Relaxed point defects in TiN3Re4 (P-6m2)

Each is one defect in a periodic cell, named by the atoms that it adds and removes. Nearby atoms may have rearranged, and its site needn't be the most stable one. Unless it was free, the lattice is the bulk crystal's, which may come from another functional.

One N vacancy (N35Re48Ti12), relaxed in r2SCAN:
95
Lattice="-8.5232 -4.9209 0 8.5232 -4.9209 0 0 0 12.5189" pbc="T T T"
Ti 0 -8.201 0
Ti -4.263 -5.74 0
Ti -1.421 -5.737 0
Ti 1.421 -5.737 0
Ti 4.263 -5.74 0
Ti -5.679 -3.282 0
Ti -2.841 -3.281 0
Ti 0 -3.282 0
Ti 2.841 -3.281 0
Ti 5.679 -3.282 0
Ti -1.424 -0.822 0
Ti 1.424 -0.822 0
N -5.677 -6.56 1.396
N -2.839 -6.562 1.414
N 0 -6.556 1.387
N 2.839 -6.562 1.414
N 5.677 -6.56 1.396
N -7.098 -4.103 1.387
N -4.26 -4.106 1.396
N -1.417 -4.097 1.396
N 1.417 -4.097 1.396
N 4.26 -4.106 1.396
N 7.098 -4.103 1.387
N 0 -1.638 1.414
Re -2.836 -8.201 2.774
Re 0 -8.201 2.758
Re 2.836 -8.201 2.774
Re -7.105 -5.737 2.774
Re -4.265 -5.739 2.789
Re -1.419 -5.745 2.774
Re 1.419 -5.745 2.774
Re 4.265 -5.739 2.789
Re 7.105 -5.737 2.774
Re -2.841 -3.281 2.778
Re 0 -3.284 2.789
Re 2.841 -3.281 2.778
Re -1.375 -8.995 4.842
Re 1.375 -8.995 4.842
Re 0 -6.614 4.842
Re -2.82 -6.573 4.853
Re 2.82 -6.573 4.853
Re -4.26 -4.094 4.85
Re -1.427 -4.103 4.85
Re 1.427 -4.103 4.85
Re 4.26 -4.094 4.85
Re -2.836 -1.645 4.85
Re 0 -1.616 4.853
Re 2.836 -1.645 4.85
N -2.788 -8.217 6.259
N 2.788 -8.217 6.259
N -1.381 -5.779 6.259
N 1.381 -5.779 6.259
N -7.115 -5.688 6.259
N -4.249 -5.749 6.259
N 4.249 -5.749 6.259
N 7.115 -5.688 6.259
N -2.841 -3.281 6.259
N 0 -3.266 6.259
N 2.841 -3.281 6.259
Re -1.375 -8.995 7.676
Re 1.375 -8.995 7.676
Re -2.82 -6.573 7.665
Re 0 -6.614 7.676
Re 2.82 -6.573 7.665
Re -4.26 -4.094 7.669
Re -1.427 -4.103 7.669
Re 1.427 -4.103 7.669
Re 4.26 -4.094 7.669
Re -2.836 -1.645 7.669
Re 0 -1.616 7.665
Re 2.836 -1.645 7.669
Re -2.836 -8.201 9.745
Re 2.836 -8.201 9.745
Re -7.105 -5.737 9.745
Re -4.265 -5.739 9.73
Re -1.419 -5.745 9.745
Re 1.419 -5.745 9.745
Re 4.265 -5.739 9.73
Re 7.105 -5.737 9.745
Re -2.841 -3.281 9.741
Re 0 -3.284 9.73
Re 2.841 -3.281 9.741
Re 0 -8.201 9.761
N -5.677 -6.56 11.123
N -2.839 -6.562 11.105
N 0 -6.556 11.132
N 2.839 -6.562 11.105
N 5.677 -6.56 11.123
N -7.098 -4.103 11.132
N -4.26 -4.106 11.123
N -1.417 -4.097 11.123
N 1.417 -4.097 11.123
N 4.26 -4.106 11.123
N 7.098 -4.103 11.132
N 0 -1.638 11.105
